Relaxed structures from a DFT study of the etch step (*N)3Si(NH2) + HF(g) + NH3(g) → (*N)3SiF + NH3(g) + NH3(g) (HF replacing NH2, with NH3 as the proton's relay) on amorphous Si3N4 with 4.3 NH2 and 4.3 NH per nm²

They can include metastable forms, forms that only their symmetry keeps from distorting, and reference structures, such as a clean host or a free molecule. Many lattices were held, and may come from another functional. Learned potentials proposed many of the starting structures, and made any amorphous part.

A slab (1 F, 32 H, 47 N and 31 Si atoms), relaxed in r2SCAN+rVV10 with the first 39 atoms held:
111
Lattice="10.7284 0 0 0.5929 10.8538 0 0 0 25" pbc="T T F"
H 2.188 4.547 6
H 5.754 2.33 6.18
H 10.494 4.261 6.169
H 3.997 7.335 6.398
H 6.981 8.052 6.418
H 3.483 2.948 6.589
H 6.258 10.457 6.727
H 5.228 4.859 6.786
Si 1.007 4.577 6.898
H 1.956 8.568 7.009
H 10.335 1.802 7.179
N 3.734 6.919 7.282
Si 5.192 1.868 7.478
N 3.711 2.662 7.536
N 8.811 6.255 7.483
H 2.967 10.382 7.474
N 5.474 0.144 7.553
H 8.732 0.884 7.606
H 11.187 8.916 7.608
N 0.959 6.191 7.706
Si 7.428 7.49 7.714
N 8.138 0.096 7.828
Si 4.791 5.75 7.882
Si 2.231 7.385 7.867
N 10.335 8.554 8.019
N 1.193 3.546 8.275
Si 10.277 6.88 8.401
N 3.258 10.443 8.433
Si 10.619 2.415 8.501
N 6.178 6.616 8.522
Si 6.697 0.455 8.707
N 6.376 2.136 8.839
Si 2.889 3.427 8.774
Si 9.291 9.658 8.783
Si 8.696 4.95 8.914
N 7.897 8.588 8.904
N 9.094 3.269 8.985
N 3.942 4.813 9.137
N 2.371 7.853 9.543
Si 2.255 0.792 9.624
N 0.537 1.146 9.572
Si 3.48 9.264 9.634
Si 7.489 3.032 9.839
N 9.796 5.954 9.78
N 7.272 4.743 9.891
N 3.102 2.243 9.973
N 4.976 8.629 9.997
Si 6.635 8.924 10.034
Si 6.422 6.2 10.216
N 7.1 10.534 10.343
N 9.648 10.526 10.318
Si 3.913 5.085 10.821
N 3.397 10.549 10.833
Si 10.509 0.314 10.922
Si 1.964 7.048 11.074
N 7.014 7.603 11.111
N 2.282 5.33 11.241
N 5.011 6.271 11.25
Si 10.039 5.753 11.443
N 7.757 2.476 11.469
Si 8.424 10.351 11.509
Si 3.606 2.425 11.623
N 4.593 3.775 11.615
Si 4.71 7.94 11.609
N 11.1 7.079 11.672
N 0.945 9.74 11.676
N 10.513 4.134 11.847
N 3.032 7.97 12.129
N 4.716 1.262 12.254
N 10.418 1.407 12.271
Si 9.402 2.809 12.283
Si 4.345 10.708 12.298
Si 1.463 4.219 12.368
Si 10.637 8.56 12.383
N 8.963 8.876 12.376
Si 6.419 1.774 12.544
N 2.149 2.618 12.504
H 5.044 4.014 12.491
N 8.73 6.046 12.507
Si 7.92 7.525 12.542
N 5.228 9.271 12.609
Si 2.152 9.334 12.839
N 7.366 0.393 12.902
H 8.619 5.358 13.245
Si 1.151 1.369 13.384
H 5.786 9.126 13.444
N 2.923 10.817 13.387
H 7.783 10.651 13.701
N 6.18 2.823 13.878
N 8.989 3.267 13.915
N 1.583 5.064 13.883
H 2.231 5.841 13.877
N 0.886 8.635 13.852
N 7.044 7.664 14.041
H 6.818 3.561 14.134
H 6.371 6.933 14.243
H 5.296 2.835 14.36
H 9.801 3.583 14.436
H 1.031 7.776 14.371
H 8.466 2.604 14.476
H 11.19 10.223 14.526
N 0.024 0.375 14.722
F 1.09 2.437 14.672
H 1.716 4.49 14.703
H 9.862 0.86 14.767
H 7.651 7.766 14.846
H 0.499 0.43 15.63
H 2.723 0.123 15.711
N 2.369 0.445 16.612
H 2.546 1.444 16.645
H 2.929 0.015 17.34

A slab (1 F, 32 H, 47 N and 31 Si atoms), relaxed in r2SCAN+rVV10 with the first 39 atoms held:
111
Lattice="10.7284 0 0 0.5929 10.8538 0 0 0 25" pbc="T T F"
H 2.188 4.547 6
H 5.754 2.33 6.18
H 10.494 4.261 6.169
H 3.997 7.335 6.398
H 6.981 8.052 6.418
H 3.483 2.948 6.589
H 6.258 10.457 6.727
H 5.228 4.859 6.786
Si 1.007 4.577 6.898
H 1.956 8.568 7.009
H 10.335 1.802 7.179
N 3.734 6.919 7.282
Si 5.192 1.868 7.478
N 3.711 2.662 7.536
N 8.811 6.255 7.483
H 2.967 10.382 7.474
N 5.474 0.144 7.553
H 8.732 0.884 7.606
H 11.187 8.916 7.608
N 0.959 6.191 7.706
Si 7.428 7.49 7.714
N 8.138 0.096 7.828
Si 4.791 5.75 7.882
Si 2.231 7.385 7.867
N 10.335 8.554 8.019
N 1.193 3.546 8.275
Si 10.277 6.88 8.401
N 3.258 10.443 8.433
Si 10.619 2.415 8.501
N 6.178 6.616 8.522
Si 6.697 0.455 8.707
N 6.376 2.136 8.839
Si 2.889 3.427 8.774
Si 9.291 9.658 8.783
Si 8.696 4.95 8.914
N 7.897 8.588 8.904
N 9.094 3.269 8.985
N 3.942 4.813 9.137
N 2.371 7.853 9.543
Si 2.255 0.792 9.624
N 0.537 1.146 9.571
Si 3.48 9.264 9.634
Si 7.489 3.032 9.838
N 9.795 5.955 9.78
N 7.272 4.743 9.892
N 3.102 2.243 9.973
N 4.976 8.629 9.998
Si 6.635 8.924 10.034
Si 6.422 6.199 10.216
N 7.1 10.534 10.343
N 9.648 10.525 10.318
Si 3.914 5.085 10.821
N 3.397 10.55 10.833
Si 10.509 0.313 10.921
Si 1.964 7.047 11.074
N 7.014 7.603 11.111
N 2.282 5.33 11.241
N 5.011 6.271 11.252
Si 10.038 5.753 11.442
N 7.757 2.476 11.468
Si 8.425 10.351 11.509
Si 3.605 2.424 11.624
N 4.592 3.775 11.616
Si 4.71 7.939 11.609
N 11.1 7.078 11.673
N 0.945 9.739 11.677
N 10.513 4.134 11.843
N 3.032 7.969 12.129
N 4.716 1.262 12.256
N 10.419 1.407 12.269
Si 9.403 2.809 12.28
Si 4.344 10.708 12.298
Si 1.462 4.218 12.366
Si 10.638 8.559 12.382
N 8.963 8.875 12.375
Si 6.42 1.774 12.542
N 2.147 2.617 12.504
H 5.044 4.011 12.491
N 8.73 6.047 12.508
Si 7.92 7.525 12.542
N 5.227 9.271 12.609
Si 2.152 9.333 12.839
N 7.366 0.393 12.902
H 8.618 5.357 13.245
Si 1.151 1.367 13.384
H 5.785 9.128 13.445
N 2.922 10.816 13.388
H 7.781 10.65 13.7
N 6.185 2.828 13.872
N 8.996 3.267 13.914
N 1.576 5.058 13.884
H 2.218 5.841 13.879
N 0.886 8.634 13.852
N 7.044 7.666 14.04
H 6.826 3.564 14.125
H 6.361 6.941 14.237
H 5.307 2.835 14.365
H 9.808 3.589 14.431
H 1.031 7.777 14.375
H 8.474 2.609 14.479
H 11.181 10.22 14.516
N 10.737 0.374 14.711
H 9.843 0.854 14.738
F 1.1 2.426 14.679
H 1.721 4.48 14.7
H 7.652 7.754 14.847
H 0.467 0.43 15.627
H 2.682 0.118 15.71
N 2.327 0.41 16.621
H 2.496 1.408 16.686
H 3.485 10.815 17.333

A slab (1 F, 32 H, 47 N and 31 Si atoms), relaxed in r2SCAN+rVV10 with the first 39 atoms held:
111
Lattice="10.7284 0 0 0.5929 10.8538 0 0 0 25" pbc="T T F"
H 2.188 4.547 6
H 5.754 2.33 6.18
H 10.494 4.261 6.169
H 3.997 7.335 6.398
H 6.981 8.052 6.418
H 3.483 2.948 6.589
H 6.258 10.457 6.727
H 5.228 4.859 6.786
Si 1.007 4.577 6.898
H 1.956 8.568 7.009
H 10.335 1.802 7.179
N 3.734 6.919 7.282
Si 5.192 1.868 7.478
N 3.711 2.662 7.536
N 8.811 6.255 7.483
H 2.967 10.382 7.474
N 5.474 0.144 7.553
H 8.732 0.884 7.606
H 11.187 8.916 7.608
N 0.959 6.191 7.706
Si 7.428 7.49 7.714
N 8.138 0.096 7.828
Si 4.791 5.75 7.882
Si 2.231 7.385 7.867
N 10.335 8.554 8.019
N 1.193 3.546 8.275
Si 10.277 6.88 8.401
N 3.258 10.443 8.433
Si 10.619 2.415 8.501
N 6.178 6.616 8.522
Si 6.697 0.455 8.707
N 6.376 2.136 8.839
Si 2.889 3.427 8.774
Si 9.291 9.658 8.783
Si 8.696 4.95 8.914
N 7.897 8.588 8.904
N 9.094 3.269 8.985
N 3.942 4.813 9.137
N 2.371 7.853 9.543
Si 2.262 0.795 9.617
N 0.54 1.135 9.558
Si 3.485 9.26 9.628
Si 7.5 3.027 9.844
N 9.795 5.972 9.785
N 7.275 4.74 9.894
N 3.076 2.261 10
N 4.978 8.626 9.997
Si 6.636 8.917 10.035
Si 6.424 6.199 10.217
N 7.097 10.53 10.338
N 9.641 10.522 10.314
Si 3.922 5.093 10.825
N 3.425 10.557 10.812
Si 10.523 0.266 10.89
Si 1.964 7.061 11.1
N 7.03 7.593 11.102
N 5.011 6.285 11.247
N 2.296 5.339 11.271
Si 10.03 5.741 11.441
N 7.798 2.456 11.464
Si 8.417 10.337 11.504
Si 3.66 2.453 11.622
N 4.638 3.794 11.603
Si 4.704 7.945 11.613
N 0.961 9.676 11.6
N 10.52 4.111 11.787
N 11.111 7.044 11.763
N 3.034 7.989 12.141
N 4.741 1.273 12.249
N 10.492 1.349 12.265
Si 9.442 2.775 12.304
Si 4.381 10.71 12.265
Si 1.435 4.254 12.379
Si 10.635 8.57 12.412
N 8.96 8.861 12.367
Si 6.461 1.781 12.55
H 5.112 4.005 12.481
N 8.724 6.021 12.51
Si 7.919 7.508 12.542
N 2.223 2.706 12.581
N 5.252 9.277 12.594
Si 2.143 9.363 12.823
N 7.371 0.377 12.89
Si 1.283 1.392 13.19
H 8.568 5.318 13.227
N 2.929 10.834 13.314
H 5.773 9.117 13.451
H 7.82 10.657 13.71
N 6.232 2.911 13.817
N 9.097 3.199 13.941
N 0.86 8.81 13.871
N 1.351 4.879 13.988
N 7.044 7.648 14.038
H 1.182 5.872 14.081
H 7.079 3.319 14.204
H 9.894 3.704 14.329
H 6.421 6.881 14.27
H 5.549 2.675 14.524
H 8.906 2.416 14.582
H 2.076 4.584 14.627
H 0.967 8.112 14.596
F 0.858 1.741 14.691
H 7.643 7.82 14.837
H 9.112 0.172 14.86
N 8.861 0.679 15.706
H 1.413 10.095 15.903
H 8.025 0.234 16.075
H 9.614 0.48 16.367
H 1.462 0.5 16.678
N 1.489 10.524 16.822
H 2.031 9.894 17.404

A slab (1 F, 32 H, 47 N and 31 Si atoms), relaxed in r2SCAN+rVV10 with the first 39 atoms held:
111
Lattice="10.7284 0 0 0.5929 10.8538 0 0 0 25" pbc="T T F"
H 2.188 4.547 6
H 5.754 2.33 6.18
H 10.494 4.261 6.169
H 3.997 7.335 6.398
H 6.981 8.052 6.418
H 3.483 2.948 6.589
H 6.258 10.457 6.727
H 5.228 4.859 6.786
Si 1.007 4.577 6.898
H 1.956 8.568 7.009
H 10.335 1.802 7.179
N 3.734 6.919 7.282
Si 5.192 1.868 7.478
N 3.711 2.662 7.536
N 8.811 6.255 7.483
H 2.967 10.382 7.474
N 5.474 0.144 7.553
H 8.732 0.884 7.606
H 11.187 8.916 7.608
N 0.959 6.191 7.706
Si 7.428 7.49 7.714
N 8.138 0.096 7.828
Si 4.791 5.75 7.882
Si 2.231 7.385 7.867
N 10.335 8.554 8.019
N 1.193 3.546 8.275
Si 10.277 6.88 8.401
N 3.258 10.443 8.433
Si 10.619 2.415 8.501
N 6.178 6.616 8.522
Si 6.697 0.455 8.707
N 6.376 2.136 8.839
Si 2.889 3.427 8.774
Si 9.291 9.658 8.783
Si 8.696 4.95 8.914
N 7.897 8.588 8.904
N 9.094 3.269 8.985
N 3.942 4.813 9.137
N 2.371 7.853 9.543
Si 2.266 0.797 9.617
N 0.543 1.139 9.56
Si 3.485 9.261 9.629
Si 7.499 3.027 9.84
N 9.796 5.969 9.783
N 7.276 4.741 9.896
N 3.084 2.264 10.001
N 4.979 8.625 9.995
Si 6.637 8.918 10.038
Si 6.422 6.199 10.215
N 7.1 10.532 10.343
N 9.646 10.52 10.314
Si 3.918 5.093 10.823
N 3.43 10.56 10.808
Si 10.527 0.267 10.895
Si 1.965 7.064 11.105
N 7.028 7.591 11.102
N 5.009 6.283 11.245
N 2.298 5.34 11.287
Si 10.032 5.749 11.439
N 7.801 2.449 11.452
Si 8.424 10.342 11.508
Si 3.655 2.453 11.629
N 4.646 3.794 11.609
Si 4.703 7.944 11.612
N 0.963 9.68 11.606
N 10.515 4.115 11.788
N 11.108 7.053 11.754
N 3.035 7.992 12.14
N 4.735 1.273 12.261
N 10.492 1.355 12.266
Si 9.441 2.767 12.263
Si 4.377 10.705 12.264
Si 1.429 4.248 12.386
Si 10.635 8.575 12.417
N 8.957 8.862 12.37
H 5.014 4.088 12.507
N 8.74 6.037 12.523
Si 7.914 7.513 12.544
Si 6.453 1.78 12.565
N 2.222 2.705 12.58
N 5.259 9.278 12.588
Si 2.14 9.36 12.833
N 7.391 0.391 12.897
Si 1.285 1.397 13.235
H 8.521 5.3 13.185
N 2.936 10.821 13.316
H 5.785 9.12 13.443
H 7.882 10.681 13.73
N 6.273 2.795 13.921
N 9.062 3.249 13.891
N 0.857 8.806 13.873
N 1.315 4.827 14.016
N 7.018 7.634 14.029
H 7.031 3.437 14.12
H 0.912 5.754 14.103
H 5.385 3.188 14.207
H 6.337 6.904 14.219
H 9.845 3.749 14.304
H 8.756 2.519 14.525
H 2.216 4.812 14.5
H 0.978 8.112 14.599
H 7.605 7.737 14.848
N 0.961 1.76 14.898
F 4.044 4.324 15.048
H 0.706 2.729 15.065
H 0.304 1.137 15.355
H 4.343 1.466 15.355
H 3.875 3.323 15.47
H 2.733 1.78 15.634
N 3.702 2.063 15.871
H 3.868 1.922 16.861

A slab (1 F, 32 H, 47 N and 31 Si atoms), relaxed in r2SCAN+rVV10 with the first 39 atoms held:
111
Lattice="10.7284 0 0 0.5929 10.8538 0 0 0 25" pbc="T T F"
H 2.188 4.547 6
H 5.754 2.33 6.18
H 10.494 4.261 6.169
H 3.997 7.335 6.398
H 6.981 8.052 6.418
H 3.483 2.948 6.589
H 6.258 10.457 6.727
H 5.228 4.859 6.786
Si 1.007 4.577 6.898
H 1.956 8.568 7.009
H 10.335 1.802 7.179
N 3.734 6.919 7.282
Si 5.192 1.868 7.478
N 3.711 2.662 7.536
N 8.811 6.255 7.483
H 2.967 10.382 7.474
N 5.474 0.144 7.553
H 8.732 0.884 7.606
H 11.187 8.916 7.608
N 0.959 6.191 7.706
Si 7.428 7.49 7.714
N 8.138 0.096 7.828
Si 4.791 5.75 7.882
Si 2.231 7.385 7.867
N 10.335 8.554 8.019
N 1.193 3.546 8.275
Si 10.277 6.88 8.401
N 3.258 10.443 8.433
Si 10.619 2.415 8.501
N 6.178 6.616 8.522
Si 6.697 0.455 8.707
N 6.376 2.136 8.839
Si 2.889 3.427 8.774
Si 9.291 9.658 8.783
Si 8.696 4.95 8.914
N 7.897 8.588 8.904
N 9.094 3.269 8.985
N 3.942 4.813 9.137
N 2.371 7.853 9.543
Si 2.255 0.789 9.621
N 0.534 1.138 9.567
Si 3.491 9.258 9.627
Si 7.496 3.033 9.841
N 9.799 5.965 9.781
N 7.276 4.746 9.889
N 3.068 2.258 9.997
N 4.983 8.62 9.994
Si 6.639 8.922 10.04
Si 6.43 6.205 10.217
N 9.639 10.509 10.318
N 7.101 10.534 10.351
Si 3.937 5.084 10.826
N 3.418 10.548 10.811
Si 10.51 0.276 10.901
Si 1.98 7.048 11.093
N 7.031 7.601 11.114
N 5.02 6.278 11.249
N 2.312 5.327 11.282
Si 10.032 5.741 11.435
N 7.788 2.481 11.461
Si 8.419 10.318 11.526
Si 3.659 2.445 11.614
N 4.65 3.78 11.593
Si 4.721 7.94 11.618
N 0.957 9.693 11.624
N 0.394 7.036 11.742
N 10.521 4.114 11.805
N 3.042 7.98 12.131
N 4.737 1.262 12.225
N 10.469 1.355 12.281
Si 9.424 2.78 12.284
Si 4.374 10.705 12.268
Si 1.439 4.239 12.374
Si 10.655 8.553 12.396
N 8.989 8.848 12.373
Si 6.447 1.757 12.534
H 5.116 3.976 12.479
N 8.73 6.02 12.508
N 2.235 2.703 12.588
Si 7.934 7.512 12.556
N 5.234 9.273 12.603
Si 2.163 9.359 12.808
N 7.296 0.32 12.89
H 8.543 5.295 13.195
Si 1.271 1.408 13.252
N 2.926 10.83 13.314
H 5.853 9.168 13.397
H 7.736 0.207 13.802
N 6.198 2.881 13.808
N 9.02 3.252 13.907
N 0.907 8.71 13.87
N 1.336 4.869 13.998
N 7.082 7.655 14.047
H 0.839 5.751 14.062
H 7.016 3.358 14.168
H 9.818 3.714 14.336
H 6.573 6.862 14.414
H 1.131 7.862 14.381
H 8.72 2.493 14.525
H 5.573 2.578 14.544
H 2.232 4.975 14.463
H 7.556 8.147 14.791
N 0.819 1.784 14.875
H 10.545 1.779 15.027
H 1.172 2.686 15.176
H 11.158 9.683 15.385
F 8.501 0.828 15.489
H 9.349 0.142 15.881
N 10.947 10.306 16.193
H 0.414 0.098 16.258
H 10.856 9.766 17.044

A slab (1 F, 32 H, 47 N and 31 Si atoms), relaxed in r2SCAN+rVV10 with the first 39 atoms held:
111
Lattice="10.7284 0 0 0.5929 10.8538 0 0 0 25" pbc="T T F"
H 2.188 4.547 6
H 5.754 2.33 6.18
H 10.494 4.261 6.169
H 3.997 7.335 6.398
H 6.981 8.052 6.418
H 3.483 2.948 6.589
H 6.258 10.457 6.727
H 5.228 4.859 6.786
Si 1.007 4.577 6.898
H 1.956 8.568 7.009
H 10.335 1.802 7.179
N 3.734 6.919 7.282
Si 5.192 1.868 7.478
N 3.711 2.662 7.536
N 8.811 6.255 7.483
H 2.967 10.382 7.474
N 5.474 0.144 7.553
H 8.732 0.884 7.606
H 11.187 8.916 7.608
N 0.959 6.191 7.706
Si 7.428 7.49 7.714
N 8.138 0.096 7.828
Si 4.791 5.75 7.882
Si 2.231 7.385 7.867
N 10.335 8.554 8.019
N 1.193 3.546 8.275
Si 10.277 6.88 8.401
N 3.258 10.443 8.433
Si 10.619 2.415 8.501
N 6.178 6.616 8.522
Si 6.697 0.455 8.707
N 6.376 2.136 8.839
Si 2.889 3.427 8.774
Si 9.291 9.658 8.783
Si 8.696 4.95 8.914
N 7.897 8.588 8.904
N 9.094 3.269 8.985
N 3.942 4.813 9.137
N 2.371 7.853 9.543
Si 2.261 0.796 9.616
N 0.54 1.14 9.565
Si 3.483 9.258 9.626
Si 7.496 3.029 9.842
N 9.798 5.968 9.786
N 7.274 4.741 9.891
N 3.08 2.261 10
N 4.978 8.624 9.995
Si 6.636 8.919 10.036
Si 6.423 6.198 10.216
N 7.098 10.531 10.343
N 9.643 10.523 10.313
Si 3.915 5.094 10.821
N 3.422 10.556 10.807
Si 10.521 0.273 10.901
Si 1.964 7.062 11.099
N 7.024 7.595 11.104
N 5.011 6.278 11.248
N 2.29 5.34 11.259
Si 10.036 5.744 11.445
N 7.783 2.46 11.462
Si 8.423 10.34 11.507
Si 3.645 2.45 11.63
N 4.633 3.791 11.605
Si 4.705 7.94 11.612
N 0.965 9.684 11.606
N 10.526 4.116 11.812
N 11.112 7.052 11.76
N 3.035 7.989 12.14
Si 4.378 10.701 12.248
N 4.733 1.268 12.251
N 10.474 1.353 12.276
Si 9.432 2.782 12.287
Si 1.448 4.262 12.4
Si 10.638 8.575 12.416
N 8.962 8.863 12.366
H 5.069 4.052 12.482
N 8.723 6.024 12.506
Si 7.923 7.51 12.538
Si 6.445 1.779 12.558
N 2.216 2.701 12.58
N 5.252 9.274 12.593
Si 2.143 9.362 12.83
N 7.376 0.384 12.894
Si 1.259 1.415 13.242
H 8.595 5.324 13.233
N 2.944 10.826 13.317
H 5.824 9.128 13.42
H 7.911 10.688 13.739
N 6.21 2.793 13.913
N 9.011 3.257 13.904
N 0.86 8.812 13.873
N 1.45 4.924 13.988
N 7.047 7.652 14.038
H 1.386 5.931 14.059
H 6.912 3.469 14.18
H 5.298 2.971 14.313
H 6.404 6.897 14.253
H 9.869 3.541 14.377
H 8.619 2.504 14.463
H 2.173 4.566 14.605
H 0.96 8.13 14.613
N 0.806 1.853 14.831
H 7.663 7.77 14.835
H 3.405 0.391 15.04
H 4.992 0.76 15.341
H 0.265 1.198 15.377
H 1.504 2.326 15.393
F 3.549 3.277 15.621
N 4.045 0.861 15.695
H 3.746 2.259 15.699
H 3.99 0.405 16.598

A slab (1 F, 32 H, 47 N and 31 Si atoms), relaxed in r2SCAN+rVV10 with the first 39 atoms held:
111
Lattice="10.7284 0 0 0.5929 10.8538 0 0 0 25" pbc="T T F"
H 2.188 4.547 6
H 5.754 2.33 6.18
H 10.494 4.261 6.169
H 3.997 7.335 6.398
H 6.981 8.052 6.418
H 3.483 2.948 6.589
H 6.258 10.457 6.727
H 5.228 4.859 6.786
Si 1.007 4.577 6.898
H 1.956 8.568 7.009
H 10.335 1.802 7.179
N 3.734 6.919 7.282
Si 5.192 1.868 7.478
N 3.711 2.662 7.536
N 8.811 6.255 7.483
H 2.967 10.382 7.474
N 5.474 0.144 7.553
H 8.732 0.884 7.606
H 11.187 8.916 7.608
N 0.959 6.191 7.706
Si 7.428 7.49 7.714
N 8.138 0.096 7.828
Si 4.791 5.75 7.882
Si 2.231 7.385 7.867
N 10.335 8.554 8.019
N 1.193 3.546 8.275
Si 10.277 6.88 8.401
N 3.258 10.443 8.433
Si 10.619 2.415 8.501
N 6.178 6.616 8.522
Si 6.697 0.455 8.707
N 6.376 2.136 8.839
Si 2.889 3.427 8.774
Si 9.291 9.658 8.783
Si 8.696 4.95 8.914
N 7.897 8.588 8.904
N 9.094 3.269 8.985
N 3.942 4.813 9.137
N 2.371 7.853 9.543
Si 2.266 0.797 9.617
N 0.543 1.139 9.56
Si 3.485 9.261 9.629
Si 7.499 3.027 9.84
N 9.797 5.969 9.783
N 7.276 4.741 9.896
N 3.083 2.264 10.001
N 4.979 8.625 9.995
Si 6.637 8.918 10.038
Si 6.423 6.199 10.215
N 7.1 10.532 10.344
N 9.645 10.521 10.314
Si 3.918 5.093 10.823
N 3.43 10.56 10.808
Si 10.527 0.267 10.895
Si 1.965 7.064 11.105
N 7.028 7.591 11.101
N 5.009 6.282 11.245
N 2.298 5.34 11.287
Si 10.032 5.749 11.439
N 7.8 2.449 11.453
Si 8.424 10.343 11.509
Si 3.656 2.452 11.629
N 4.646 3.793 11.606
Si 4.702 7.944 11.612
N 0.964 9.68 11.605
N 10.517 4.115 11.79
N 11.109 7.052 11.755
N 3.035 7.992 12.141
N 4.735 1.273 12.262
N 10.492 1.355 12.267
Si 9.441 2.768 12.265
Si 4.376 10.704 12.264
Si 1.43 4.248 12.387
Si 10.635 8.575 12.417
N 8.957 8.863 12.37
H 5.029 4.082 12.499
N 8.739 6.037 12.522
Si 7.914 7.513 12.544
Si 6.453 1.78 12.565
N 2.223 2.705 12.581
N 5.259 9.278 12.588
Si 2.14 9.36 12.833
N 7.391 0.391 12.898
Si 1.285 1.397 13.235
H 8.525 5.301 13.187
N 2.936 10.821 13.315
H 5.785 9.121 13.443
H 7.882 10.681 13.731
N 6.269 2.802 13.915
N 9.059 3.25 13.891
N 0.856 8.807 13.873
N 1.321 4.825 14.018
N 7.019 7.635 14.029
H 7.022 3.447 14.119
H 0.925 5.755 14.109
H 5.378 3.175 14.218
H 6.338 6.906 14.22
H 9.844 3.744 14.308
H 8.747 2.521 14.523
H 2.218 4.797 14.509
H 0.976 8.115 14.601
H 7.607 7.736 14.848
N 0.96 1.761 14.898
H 0.721 2.734 15.067
F 4.032 4.3 15.125
H 4.34 1.427 15.331
H 0.29 1.149 15.351
H 3.876 3.292 15.515
H 2.738 1.737 15.644
N 3.711 2.008 15.878
H 3.889 1.83 16.859
